Relaxed structures from a DFT study of these cases:
- MoCl5 adsorbed on a full inhibitor layer of 2,2,6,6-tetramethyl-3,5-heptanedione (enol) (bound by Hthd + NH2* → C11H19O2* + NH3; 1.7 per nm²) on amorphous Si3N4 with 4.3 NH2 and 4.3 NH per nm²
- the reaction N-H* + MoCl5 → N-MoCl4* + HCl at a full inhibitor layer of 2,2,6,6-tetramethyl-3,5-heptanedione (enol) (bound by Hthd + NH2* → C11H19O2* + NH3; 1.7 per nm²) on amorphous Si3N4 with 4.3 NH2 and 4.3 NH per nm²
- the reaction [C11H19O2]* + MoCl5 → Cl* + [C11H19O2]MoCl4 at a full inhibitor layer of 2,2,6,6-tetramethyl-3,5-heptanedione (enol) (bound by Hthd + NH2* → C11H19O2* + NH3; 1.7 per nm²) on amorphous Si3N4 with 4.3 NH2 and 4.3 NH per nm²
- MoCl5 adsorbed on a full inhibitor layer of 2,2,6,6-tetramethyl-3,5-heptanedione (enol) (bound by Hthd + NH2* → C11H19O2* + NH3; 1.7 per nm²), less one molecule per cell, on amorphous Si3N4 with 4.3 NH2 and 4.3 NH per nm²
- the reaction N-H* + MoCl5 → N-MoCl4* + HCl at a full inhibitor layer of 2,2,6,6-tetramethyl-3,5-heptanedione (enol) (bound by Hthd + NH2* → C11H19O2* + NH3; 1.7 per nm²), less one molecule per cell, on amorphous Si3N4 with 4.3 NH2 and 4.3 NH per nm²
- the reaction [C11H19O2]* + MoCl5 → Cl* + [C11H19O2]MoCl4 at a full inhibitor layer of 2,2,6,6-tetramethyl-3,5-heptanedione (enol) (bound by Hthd + NH2* → C11H19O2* + NH3; 1.7 per nm²), less one molecule per cell, on amorphous Si3N4 with 4.3 NH2 and 4.3 NH per nm²

They can include metastable forms and reference structures, such as a clean host or a free molecule. Learned potentials proposed many of the starting structures, and made any amorphous part.

A slab (C22Cl5H62MoN44O4Si31, net moment 1.7 μB), relaxed in r2SCAN+rVV10 with the first 39 atoms held:
169
Lattice="10.7284 0 0 0.5929 10.8538 0 0 0 30" pbc="T T F"
H 2.188 4.547 6
H 5.754 2.33 6.18
H 10.494 4.261 6.169
H 3.997 7.335 6.398
H 6.981 8.052 6.418
H 3.483 2.948 6.589
H 6.258 10.457 6.727
H 5.228 4.859 6.786
Si 1.007 4.577 6.898
H 1.956 8.568 7.009
H 10.335 1.802 7.178
N 3.734 6.919 7.282
Si 5.192 1.868 7.478
N 3.711 2.662 7.536
N 8.811 6.255 7.483
H 2.967 10.382 7.474
N 5.474 0.144 7.553
H 8.732 0.884 7.606
H 11.187 8.916 7.608
N 0.959 6.191 7.706
Si 7.428 7.49 7.714
N 8.138 0.096 7.828
Si 4.791 5.75 7.882
Si 2.231 7.385 7.867
N 10.335 8.554 8.019
N 1.193 3.546 8.275
Si 10.277 6.88 8.401
N 3.258 10.443 8.433
Si 10.619 2.415 8.501
N 6.178 6.616 8.522
Si 6.697 0.455 8.707
N 6.376 2.136 8.839
Si 2.889 3.427 8.774
Si 9.291 9.658 8.783
Si 8.696 4.95 8.914
N 7.897 8.588 8.904
N 9.094 3.269 8.985
N 3.942 4.813 9.137
N 2.371 7.853 9.543
Si 2.255 0.797 9.611
N 0.532 1.13 9.561
Si 3.473 9.252 9.628
Si 7.498 3.028 9.844
N 9.783 5.988 9.78
N 7.261 4.745 9.867
N 3.07 2.264 10.001
N 4.99 8.635 9.971
Si 6.646 8.932 10.03
Si 6.425 6.202 10.232
N 9.642 10.496 10.322
N 7.103 10.535 10.352
Si 3.918 5.091 10.822
N 3.433 10.554 10.797
Si 10.522 0.252 10.908
Si 1.98 7.078 11.126
N 5 6.291 11.204
N 6.967 7.637 11.165
N 2.307 5.351 11.29
Si 10.03 5.747 11.429
N 7.798 2.473 11.461
Si 8.427 10.286 11.524
Si 3.655 2.458 11.627
N 4.642 3.796 11.604
Si 4.774 7.955 11.628
N 0.962 9.665 11.616
N 10.523 4.111 11.73
N 0.388 7.039 11.785
N 3.081 8.028 12.119
N 4.744 1.273 12.229
N 10.491 1.361 12.269
Si 9.45 2.792 12.266
Si 4.371 10.721 12.258
Si 1.417 4.255 12.365
N 8.644 5.939 12.419
N 8.966 8.81 12.38
Si 6.467 1.749 12.539
H 5.114 4.006 12.481
Si 10.653 8.556 12.483
N 2.215 2.714 12.582
Si 7.942 7.456 12.577
N 5.236 9.297 12.646
Si 2.156 9.367 12.841
N 7.272 0.277 12.884
H 6.151 9.48 13.036
Si 1.273 1.398 13.224
H 8.588 5.288 13.198
N 2.337 0.001 13.282
H 4.763 6.283 13.525
H 7.783 0.181 13.762
N 6.269 2.845 13.831
N 9.113 3.254 13.897
N 0.912 8.829 13.885
N 1.215 4.845 13.964
O 7 7.442 13.961
H 0.778 5.751 14.093
H 7.092 3.332 14.173
H 9.931 3.741 14.262
H 8.967 2.446 14.503
C 4.544 5.941 14.53
H 5.621 2.593 14.564
H 1.991 4.729 14.596
H 4.699 4.86 14.553
H 3.493 6.157 14.724
H 0.935 8.205 14.675
O 0.877 1.738 14.787
O 9.824 7.02 14.816
H 4.899 8.653 14.9
H 3.142 2.849 14.984
C 6.853 6.735 15.099
O 9.06 0.653 15.17
H 3.53 0.32 15.349
C 5.409 6.636 15.58
C 9.28 6.475 15.778
C 4.887 8.064 15.816
C 7.861 6.227 15.855
H 7.504 10.346 15.908
C 1.056 1.382 16.06
C 3.065 2.913 16.071
H 1.314 6.395 16.063
H 10.815 4.171 16.172
H 3.857 8.005 16.178
C 9.43 0.533 16.341
H 2.5 3.81 16.338
C 3.351 0.459 16.415
H 8.608 9.06 16.39
H 4.068 3.026 16.489
H 5.481 8.577 16.576
C 2.427 1.663 16.68
H 7.539 5.697 16.733
C 10.77 0.845 16.791
H 7.142 1.799 16.818
H 5.625 4.828 16.79
C 8.048 9.925 16.755
H 3.505 10.397 16.81
H 4.304 0.625 16.924
C 5.262 5.855 16.886
H 9.243 4.044 16.974
C 10.223 4.526 17.017
C 10.104 6.058 17.012
C 0.763 6.693 16.955
H 0.696 7.785 16.961
H 4.202 5.805 17.144
C 8.387 0.107 17.39
H 7.325 9.584 17.5
C 7.578 1.373 17.726
H 5.776 6.332 17.721
H 0.263 0.655 17.828
H 1.344 6.392 17.829
H 10.712 4.207 17.941
C 2.332 1.873 18.197
H 8.207 2.13 18.2
C 9.414 6.505 18.31
H 9.134 7.559 18.276
H 6.771 1.12 18.418
H 1.61 2.651 18.449
H 8.517 5.924 18.527
H 10.278 9.577 18.475
H 3.31 2.181 18.571
H 2.07 0.958 18.727
C 9.583 10.395 18.677
Cl 2.737 8.898 19.046
H 10.104 6.366 19.146
H 9.519 0.303 19.253
H 8.782 10.008 19.312
Cl 6.507 7.829 19.85
Cl 5.132 10.659 20.254
Cl 3.794 6.204 20.376
Mo 4.426 8.446 20.485
Cl 4.021 8.629 22.654

A slab (C22Cl5H62MoN44O4Si31, net moment 1 μB), relaxed in r2SCAN+rVV10 with the first 39 atoms held:
169
Lattice="10.7284 0 0 0.5929 10.8538 0 0 0 30" pbc="T T F"
H 2.188 4.547 6
H 5.754 2.33 6.18
H 10.494 4.261 6.169
H 3.997 7.335 6.398
H 6.981 8.052 6.418
H 3.483 2.948 6.589
H 6.258 10.457 6.727
H 5.228 4.859 6.786
Si 1.007 4.577 6.898
H 1.956 8.568 7.009
H 10.335 1.802 7.178
N 3.734 6.919 7.282
Si 5.192 1.868 7.478
N 3.711 2.662 7.536
N 8.811 6.255 7.483
H 2.967 10.382 7.474
N 5.474 0.144 7.553
H 8.732 0.884 7.606
H 11.187 8.916 7.608
N 0.959 6.191 7.706
Si 7.428 7.49 7.714
N 8.138 0.096 7.828
Si 4.791 5.75 7.882
Si 2.231 7.385 7.867
N 10.335 8.554 8.019
N 1.193 3.546 8.275
Si 10.277 6.88 8.401
N 3.258 10.443 8.433
Si 10.619 2.415 8.501
N 6.178 6.616 8.522
Si 6.697 0.455 8.707
N 6.376 2.136 8.839
Si 2.889 3.427 8.774
Si 9.291 9.658 8.783
Si 8.696 4.95 8.914
N 7.897 8.588 8.904
N 9.094 3.269 8.985
N 3.942 4.813 9.137
N 2.371 7.853 9.543
Si 2.254 0.797 9.611
N 0.531 1.129 9.562
Si 3.473 9.251 9.627
Si 7.499 3.027 9.843
N 9.783 5.988 9.78
N 7.261 4.744 9.865
N 3.068 2.265 10.002
N 4.989 8.633 9.97
Si 6.646 8.931 10.03
Si 6.427 6.202 10.232
N 9.641 10.496 10.322
N 7.101 10.534 10.35
Si 3.918 5.091 10.823
N 3.434 10.554 10.795
Si 10.521 0.252 10.909
Si 1.979 7.077 11.127
N 5.001 6.291 11.206
N 6.971 7.635 11.16
N 2.308 5.351 11.293
Si 10.031 5.746 11.429
N 7.8 2.474 11.461
Si 8.425 10.285 11.524
Si 3.653 2.459 11.629
N 4.641 3.796 11.605
Si 4.772 7.953 11.629
N 0.962 9.664 11.614
N 10.527 4.111 11.729
N 0.389 7.038 11.788
N 3.081 8.027 12.121
N 4.744 1.274 12.227
N 10.491 1.361 12.272
Si 9.452 2.794 12.267
Si 4.373 10.722 12.255
Si 1.418 4.255 12.37
N 8.641 5.934 12.414
N 8.965 8.809 12.378
Si 6.468 1.749 12.535
H 5.111 4.005 12.483
Si 10.652 8.556 12.483
N 2.215 2.713 12.59
Si 7.942 7.453 12.574
N 5.24 9.299 12.634
Si 2.155 9.368 12.839
N 7.269 0.276 12.881
H 6.147 9.473 13.048
Si 1.272 1.396 13.23
H 8.589 5.286 13.196
N 2.339 0.001 13.281
H 4.752 6.195 13.535
H 7.786 0.189 13.758
N 6.273 2.844 13.829
N 9.115 3.268 13.895
O 6.987 7.44 13.949
N 0.911 8.834 13.885
N 1.22 4.838 13.971
H 0.795 5.748 14.113
H 7.094 3.337 14.167
H 9.935 3.753 14.26
H 8.964 2.464 14.505
H 5.626 2.593 14.562
H 1.984 4.692 14.612
H 4.719 4.809 14.618
C 4.545 5.885 14.554
H 3.491 6.09 14.748
H 0.935 8.212 14.676
O 0.877 1.727 14.797
O 9.803 7.028 14.793
H 4.788 8.586 14.782
H 3.182 2.737 15.016
O 9.036 0.679 15.144
C 6.841 6.737 15.09
H 3.379 0.142 15.396
C 5.399 6.641 15.572
C 4.847 8.067 15.737
C 7.85 6.233 15.846
C 9.266 6.493 15.766
H 7.488 10.293 15.829
C 1.028 1.357 16.07
C 3.091 2.809 16.102
H 1.297 6.47 16.054
H 10.841 4.227 16.197
H 3.842 8.005 16.165
C 9.39 0.536 16.317
H 8.655 9.057 16.287
H 2.554 3.73 16.351
H 5.463 8.652 16.42
C 3.259 0.337 16.461
H 4.092 2.892 16.532
C 2.397 1.588 16.71
H 7.06 1.749 16.715
H 7.534 5.71 16.732
C 8.047 9.88 16.67
C 10.726 0.828 16.786
H 4.244 0.485 16.912
H 5.64 4.898 16.877
C 5.262 5.924 16.915
C 0.738 6.78 16.939
H 0.648 7.87 16.922
H 3.396 10.316 16.926
H 9.279 4.081 17.013
C 10.248 4.586 17.04
C 10.094 6.115 17.008
H 4.201 5.869 17.165
C 8.329 0.092 17.337
H 7.338 9.477 17.396
C 7.48 1.34 17.638
H 5.766 6.453 17.727
H 0.206 0.618 17.821
H 1.322 6.514 17.821
H 10.75 4.296 17.967
H 8.078 2.114 18.126
C 2.297 1.802 18.227
H 9.07 7.61 18.24
H 6.659 1.076 18.311
C 9.389 6.57 18.299
H 1.601 2.606 18.475
H 8.516 5.961 18.535
H 10.213 9.596 18.472
H 3.283 2.078 18.606
C 9.5 10.404 18.644
H 1.995 0.895 18.752
H 10.087 6.483 19.135
H 9.41 0.326 19.224
Cl 5.106 9.244 19.281
H 8.692 10.01 19.266
Cl 3.182 5.777 19.847
Cl 1.997 8.764 19.763
Mo 3.963 7.776 20.567
Cl 5.984 6.727 21.039
Cl 3.578 8.356 22.669

A slab (C22Cl5H62MoN44O4Si31, net moment 1 μB), relaxed in r2SCAN+rVV10 with the first 39 atoms held:
169
Lattice="10.7284 0 0 0.5929 10.8538 0 0 0 30" pbc="T T F"
H 2.188 4.547 6
H 5.754 2.33 6.18
H 10.494 4.261 6.169
H 3.997 7.335 6.398
H 6.981 8.052 6.418
H 3.483 2.948 6.589
H 6.258 10.457 6.727
H 5.228 4.859 6.786
Si 1.007 4.577 6.898
H 1.956 8.568 7.009
H 10.335 1.802 7.178
N 3.734 6.919 7.282
Si 5.192 1.868 7.478
N 3.711 2.662 7.536
N 8.811 6.255 7.483
H 2.967 10.382 7.474
N 5.474 0.144 7.553
H 8.732 0.884 7.606
H 11.187 8.916 7.608
N 0.959 6.191 7.706
Si 7.428 7.49 7.714
N 8.138 0.096 7.828
Si 4.791 5.75 7.882
Si 2.231 7.385 7.867
N 10.335 8.554 8.019
N 1.193 3.546 8.275
Si 10.277 6.88 8.401
N 3.258 10.443 8.433
Si 10.619 2.415 8.501
N 6.178 6.616 8.522
Si 6.697 0.455 8.707
N 6.376 2.136 8.839
Si 2.889 3.427 8.774
Si 9.291 9.658 8.783
Si 8.696 4.95 8.914
N 7.897 8.588 8.904
N 9.094 3.269 8.985
N 3.942 4.813 9.137
N 2.371 7.853 9.543
Si 2.255 0.797 9.611
N 0.532 1.129 9.561
Si 3.473 9.252 9.628
Si 7.499 3.028 9.843
N 9.783 5.988 9.78
N 7.261 4.745 9.866
N 3.071 2.264 10.001
N 4.99 8.634 9.971
Si 6.646 8.932 10.031
Si 6.426 6.202 10.232
N 9.642 10.496 10.322
N 7.103 10.535 10.352
Si 3.918 5.091 10.823
N 3.434 10.554 10.796
Si 10.522 0.252 10.908
Si 1.979 7.077 11.125
N 5 6.292 11.205
N 6.97 7.635 11.162
N 2.307 5.352 11.289
Si 10.03 5.746 11.429
N 7.799 2.473 11.46
Si 8.427 10.287 11.525
Si 3.655 2.459 11.627
N 4.643 3.797 11.604
Si 4.771 7.954 11.627
N 0.962 9.664 11.616
N 10.524 4.111 11.73
N 0.388 7.038 11.785
N 3.079 8.027 12.12
N 4.744 1.273 12.229
N 10.492 1.361 12.269
Si 9.45 2.791 12.265
Si 4.372 10.721 12.257
Si 1.417 4.255 12.365
N 8.643 5.937 12.419
N 8.965 8.81 12.381
Si 6.468 1.75 12.539
H 5.112 4.006 12.483
Si 10.652 8.556 12.483
N 2.216 2.714 12.582
Si 7.942 7.456 12.576
N 5.237 9.296 12.641
Si 2.156 9.366 12.842
N 7.274 0.279 12.884
H 6.147 9.471 13.046
Si 1.274 1.398 13.225
H 8.589 5.288 13.2
N 2.338 0.001 13.281
H 4.746 6.273 13.535
H 7.785 0.182 13.763
N 6.269 2.847 13.831
N 9.113 3.254 13.896
N 0.911 8.83 13.886
N 1.217 4.845 13.963
O 6.998 7.445 13.959
H 0.783 5.752 14.096
H 7.091 3.336 14.173
H 9.931 3.741 14.262
H 8.967 2.447 14.503
C 4.535 5.942 14.545
H 5.619 2.596 14.563
H 1.989 4.72 14.599
H 4.691 4.861 14.58
H 3.484 6.159 14.744
H 0.933 8.207 14.677
O 0.886 1.741 14.789
O 9.82 7.017 14.819
H 4.904 8.661 14.872
H 3.141 2.864 14.999
C 6.847 6.737 15.096
O 9.072 0.641 15.16
H 3.538 0.33 15.342
C 5.404 6.652 15.582
C 7.853 6.213 15.843
C 9.273 6.46 15.772
C 4.886 8.085 15.795
H 7.51 10.336 15.894
C 1.066 1.372 16.058
C 3.059 2.921 16.086
H 1.304 6.383 16.065
H 10.817 4.15 16.162
H 3.854 8.033 16.152
C 9.442 0.511 16.329
C 3.369 0.469 16.409
H 2.485 3.812 16.356
H 8.611 9.044 16.368
H 4.06 3.042 16.507
H 5.477 8.607 16.552
C 2.432 1.66 16.684
H 7.529 5.678 16.719
C 8.054 9.909 16.738
C 0.055 0.817 16.781
H 7.162 1.786 16.81
H 5.603 4.864 16.827
H 3.539 10.402 16.811
H 4.325 0.646 16.909
H 9.231 4.018 16.935
C 5.257 5.898 16.905
C 10.21 4.499 17
C 10.092 6.031 17.005
C 0.751 6.667 16.961
H 0.684 7.758 16.983
H 4.199 5.87 17.173
C 8.398 0.084 17.376
H 7.331 9.567 17.483
C 7.596 1.354 17.716
H 5.788 6.385 17.723
H 0.275 0.618 17.816
H 1.331 6.351 17.831
H 10.682 4.172 17.93
C 2.333 1.855 18.202
H 8.229 2.106 18.194
C 9.395 6.469 18.304
H 9.109 7.521 18.273
H 6.787 1.102 18.407
H 1.608 2.629 18.459
H 8.502 5.881 18.515
H 10.283 9.545 18.456
H 3.309 2.162 18.582
H 2.072 0.934 18.723
C 9.591 10.365 18.661
Cl 2.851 8.785 18.99
H 10.083 6.33 19.141
H 9.53 0.268 19.241
H 8.788 9.979 19.294
Cl 6.6 7.761 19.956
Cl 5.238 10.621 20.087
Cl 3.868 6.201 20.545
Mo 4.511 8.438 20.49
Cl 4.062 8.806 22.627

A slab (C22H62N44O4Si31), relaxed in r2SCAN+rVV10 with the first 39 atoms held:
163
Lattice="10.7284 0 0 0.5929 10.8538 0 0 0 27.5" pbc="T T F"
H 2.188 4.547 6
H 5.754 2.33 6.18
H 10.494 4.261 6.169
H 3.997 7.335 6.398
H 6.981 8.052 6.417
H 3.483 2.948 6.589
H 6.258 10.457 6.727
H 5.228 4.859 6.786
Si 1.007 4.577 6.898
H 1.956 8.568 7.009
H 10.335 1.802 7.178
N 3.734 6.919 7.282
Si 5.192 1.868 7.478
N 3.711 2.662 7.536
N 8.811 6.255 7.483
H 2.967 10.382 7.474
N 5.474 0.144 7.553
H 8.732 0.884 7.605
H 11.187 8.916 7.608
N 0.959 6.191 7.706
Si 7.428 7.49 7.714
N 8.138 0.096 7.828
Si 4.791 5.75 7.882
Si 2.231 7.385 7.867
N 10.335 8.554 8.019
N 1.193 3.546 8.275
Si 10.277 6.88 8.401
N 3.258 10.443 8.433
Si 10.619 2.415 8.501
N 6.178 6.616 8.522
Si 6.697 0.455 8.707
N 6.376 2.136 8.839
Si 2.889 3.427 8.774
Si 9.291 9.658 8.783
Si 8.696 4.95 8.914
N 7.897 8.588 8.904
N 9.094 3.269 8.985
N 3.942 4.813 9.137
N 2.371 7.853 9.543
Si 2.25 0.795 9.613
N 0.526 1.129 9.561
Si 3.479 9.26 9.634
Si 7.5 3.03 9.841
N 9.787 5.987 9.782
N 7.27 4.744 9.882
N 3.064 2.264 10.001
N 4.983 8.639 9.982
Si 6.632 8.931 10.02
Si 6.42 6.202 10.217
N 7.101 10.533 10.35
N 9.643 10.488 10.324
Si 3.923 5.09 10.822
N 3.406 10.563 10.808
Si 10.523 0.245 10.903
Si 1.983 7.079 11.123
N 5.005 6.287 11.214
N 6.967 7.637 11.16
N 2.311 5.35 11.299
Si 10.036 5.745 11.427
N 7.802 2.461 11.456
Si 8.423 10.277 11.515
Si 3.652 2.452 11.622
N 4.639 3.789 11.603
Si 4.774 7.959 11.618
N 0.958 9.662 11.624
N 10.527 4.108 11.731
N 0.393 7.034 11.792
N 3.08 8.023 12.129
N 4.737 1.268 12.233
N 10.487 1.355 12.269
Si 9.448 2.788 12.256
Si 4.359 10.714 12.258
Si 1.419 4.249 12.361
N 8.66 5.941 12.431
N 8.964 8.805 12.389
Si 6.464 1.739 12.523
H 5.12 3.996 12.475
Si 10.651 8.552 12.483
N 2.212 2.705 12.587
Si 7.94 7.45 12.562
N 5.226 9.292 12.666
Si 2.155 9.363 12.842
N 7.257 0.262 12.876
H 6.164 9.51 12.98
Si 1.269 1.387 13.213
H 8.588 5.277 13.198
N 2.93 10.848 13.314
H 4.799 6.162 13.498
H 7.771 0.176 13.751
N 6.289 2.842 13.816
N 9.119 3.262 13.889
N 0.908 8.825 13.893
N 1.222 4.828 13.976
O 7.008 7.416 13.967
H 7.119 3.331 14.139
H 0.805 5.747 14.089
H 9.946 3.742 14.245
H 8.97 2.457 14.497
C 4.554 5.854 14.509
H 5.652 2.596 14.558
H 2.039 4.747 14.562
H 4.685 4.772 14.566
H 3.505 6.104 14.674
H 0.939 8.18 14.666
O 0.836 1.713 14.79
H 3.471 2.014 14.822
H 4.896 8.558 14.824
O 9.843 7.011 14.88
C 6.86 6.677 15.073
O 8.973 0.705 15.194
C 5.414 6.568 15.553
H 3.733 10.476 15.667
C 3.304 2.369 15.838
H 2.867 3.368 15.786
C 7.862 6.139 15.821
C 9.276 6.414 15.793
C 4.882 7.994 15.756
H 7.542 10.161 15.867
C 1.025 1.274 16.024
H 3.851 7.938 16.113
H 10.839 4.107 16.218
H 1.295 6.322 16.151
C 9.379 0.503 16.339
H 4.271 2.453 16.343
H 8.723 8.961 16.375
H 5.473 8.53 16.502
C 2.42 1.421 16.646
C 3.074 0.031 16.674
H 7.02 1.631 16.744
H 7.53 5.567 16.67
C 8.094 9.78 16.728
C 10.737 0.74 16.761
H 5.623 4.784 16.805
H 9.219 3.958 16.908
C 5.264 5.814 16.876
C 10.192 4.441 17.031
C 10.067 5.972 17.046
C 0.726 6.613 17.034
H 0.657 7.704 17.043
H 4.084 0.11 17.088
H 4.2 5.771 17.124
H 3.092 10.193 17.294
C 8.342 0.029 17.378
H 7.379 9.384 17.453
C 7.447 1.245 17.673
H 5.78 6.315 17.698
H 0.259 0.472 17.774
H 1.285 6.297 17.918
H 10.615 4.1 17.98
C 2.338 1.968 18.079
H 1.855 2.947 18.1
H 8.013 2.045 18.157
H 6.63 0.954 18.34
C 9.338 6.403 18.33
H 9.071 7.461 18.306
H 3.353 2.08 18.47
H 8.428 5.828 18.502
H 10.248 9.558 18.511
C 9.54 10.372 18.685
H 1.8 1.302 18.753
H 9.461 0.309 19.235
H 9.997 6.238 19.186
H 8.745 9.989 19.331

A slab (C22Cl5H62MoN44O4Si31, net moment 1 μB), relaxed in r2SCAN+rVV10 with the first 39 atoms held:
169
Lattice="10.7284 0 0 0.5929 10.8538 0 0 0 30" pbc="T T F"
H 2.188 4.547 6
H 5.754 2.33 6.18
H 10.494 4.261 6.169
H 3.997 7.335 6.398
H 6.981 8.052 6.417
H 3.483 2.948 6.589
H 6.258 10.457 6.727
H 5.228 4.859 6.786
Si 1.007 4.577 6.898
H 1.956 8.568 7.009
H 10.335 1.802 7.178
N 3.734 6.919 7.282
Si 5.192 1.868 7.478
N 3.711 2.662 7.536
N 8.811 6.255 7.483
H 2.967 10.382 7.474
N 5.474 0.144 7.553
H 8.732 0.884 7.606
H 11.187 8.916 7.608
N 0.959 6.191 7.706
Si 7.428 7.49 7.714
N 8.138 0.096 7.828
Si 4.791 5.75 7.882
Si 2.231 7.385 7.867
N 10.335 8.554 8.019
N 1.193 3.546 8.275
Si 10.277 6.88 8.401
N 3.258 10.443 8.433
Si 10.619 2.415 8.501
N 6.178 6.616 8.522
Si 6.697 0.455 8.707
N 6.376 2.136 8.839
Si 2.889 3.427 8.774
Si 9.291 9.658 8.783
Si 8.696 4.95 8.914
N 7.897 8.588 8.904
N 9.094 3.269 8.985
N 3.942 4.813 9.137
N 2.371 7.853 9.543
Si 2.234 0.79 9.625
N 0.521 1.132 9.6
Si 3.473 9.269 9.619
Si 7.501 3.021 9.848
N 9.78 5.992 9.784
N 7.268 4.741 9.877
N 4.976 8.651 9.948
N 3.058 2.257 9.999
Si 6.624 8.968 9.997
Si 6.406 6.183 10.215
N 9.708 10.451 10.338
N 7.128 10.551 10.317
Si 3.891 5.088 10.812
N 3.363 10.524 10.808
Si 10.563 0.234 10.997
Si 1.915 7.053 11.055
N 2.257 5.351 11.205
N 4.978 6.28 11.184
N 6.844 7.699 11.221
Si 9.974 5.75 11.442
N 7.784 2.442 11.454
Si 8.438 10.289 11.491
Si 3.61 2.465 11.634
N 4.595 3.804 11.619
Si 4.911 7.957 11.573
N 10.489 4.139 11.785
N 11.088 7.036 11.78
N 1.005 9.675 11.841
N 4.682 1.261 12.211
N 3.025 7.9 12.2
N 10.466 1.378 12.332
Si 9.421 2.793 12.296
N 8.97 8.797 12.3
Si 4.278 10.73 12.267
Si 1.417 4.308 12.371
N 8.542 5.976 12.376
Si 6.42 1.704 12.508
H 5.068 3.997 12.5
Si 10.634 8.54 12.465
N 2.171 2.753 12.577
Si 7.91 7.521 12.59
N 5.169 9.314 12.616
N 7.216 0.233 12.831
H 3.145 7.218 12.963
H 8.47 5.298 13.131
Si 2.183 9.327 13.224
H 5.975 9.459 13.207
N 2.262 0.084 13.297
Si 1.242 1.48 13.301
H 5.908 5.591 13.505
H 7.629 0.028 13.742
N 6.239 2.777 13.803
N 9.062 3.3 13.891
N 1.557 5.097 13.877
H 1.025 5.942 14.044
H 4.628 6.731 13.989
N 0.74 8.62 14.031
O 7.184 7.739 14.084
H 7.068 3.235 14.159
H 9.773 3.927 14.257
C 5.222 5.876 14.301
H 5.582 2.529 14.527
H 4.543 5.048 14.475
H 8.896 2.624 14.641
H 3.403 3.196 14.646
H 1.517 4.545 14.722
O 0.859 1.886 14.867
Cl 3.384 8.661 14.987
H 3.272 0.58 15.102
H 7.666 4.89 15.11
Cl 9.709 6.607 15.069
C 6.838 7.465 15.326
Cl 9.583 10.523 15.272
C 5.977 6.241 15.565
C 3.451 3.33 15.727
Mo 10.95 8.575 15.842
C 6.977 5.117 15.918
H 4.498 3.352 16.038
H 3.013 4.298 15.977
C 3.448 0.886 16.126
C 1.254 2.242 16.111
H 6.41 4.215 16.152
H 4.524 1.018 16.273
C 7.123 8.245 16.449
C 2.755 2.201 16.479
O 8.8 2.497 16.489
H 4.394 7.235 16.738
H 3.115 0.074 16.77
H 7.565 5.392 16.79
H 4.411 5.487 16.817
C 5.047 6.367 16.782
Cl 1.396 6.913 17.027
C 0.398 2.712 17.058
H 6.243 8.226 17.083
O 9.428 8.475 17.12
C 8.181 8.719 17.229
Cl 1.297 10.107 17.219
C 9.689 2.792 17.278
H 6.424 0.329 17.562
H 5.619 6.381 17.711
H 0.922 3.003 17.947
H 5.764 9.989 17.94
C 3.019 2.433 17.975
H 9.199 5.38 18.04
H 4.091 2.305 18.146
H 7.232 3.645 18.183
H 2.758 3.442 18.303
C 6.691 10.441 18.295
H 9.42 10.847 18.366
C 7.803 9.418 18.547
H 2.493 1.704 18.594
C 9.317 3.29 18.701
H 10.766 4.935 18.683
C 9.694 4.776 18.803
H 7.536 2.064 18.886
C 7.818 3.116 18.931
C 9.029 10.142 19.101
H 5.872 0.103 19.232
H 6.402 7.888 19.254
H 9.83 9.448 19.357
H 10.034 1.435 19.628
C 7.341 8.355 19.556
H 8.097 7.577 19.677
C 10.078 2.513 19.79
H 9.405 5.155 19.788
H 0.399 2.802 19.852
H 7.553 3.503 19.918
H 8.741 10.691 19.999
H 7.181 8.831 20.527
H 9.628 2.729 20.762
